Relaxed crystal structures

RbNaCO3 (P63/mmc), relaxed in r2SCAN:
{"group": "P6_3/mmc", "cell": {"a": 5.622, "c": 6.091}, "sites": [["Rb", "2c", "1/3", "2/3", 0.25], ["Na", "2a", 0, 0, 0], ["C", "2d", "1/3", "2/3", 0.75], ["O", "6h", 0.7996, 0.5992, 0.25]]}

Rb2BeTiO4 (F-43m), relaxed in r2SCAN:
{"group": "F-43m", "cell": {"a": 7.926}, "sites": [["Rb", "4b", 0.5, 0.5, 0.5], ["Rb", "4d", 0.75, 0.75, 0.75], ["Ti", "4a", 0, 0, 0], ["Be", "4c", 0.25, 0.25, 0.25], ["O", "16e", 0.1312, 0.1312, 0.1312]]}

Rb2BeGeO4 (I-4), relaxed in r2SCAN:
{"group": "I-4", "cell": {"a": 5.48, "c": 7.604}, "sites": [["Rb", "2b", 0, 0, 0.5], ["Rb", "2d", 0, 0.5, 0.75], ["Ge", "2a", 0, 0, 0], ["Be", "2c", 0, 0.5, 0.25], ["O", "8g", 0.0659, 0.2567, 0.1292]]}

CsRbGa2O4 (I-4), relaxed in r2SCAN:
{"group": "I-4", "cell": {"a": 5.843, "c": 7.996}, "sites": [["Rb", "2b", 0, 0, 0.5], ["Cs", "2d", 0, 0.5, 0.75], ["Ga", "2a", 0, 0, 0], ["Ga", "2c", 0, 0.5, 0.25], ["O", "8g", 0.0901, 0.2518, 0.1233]]}
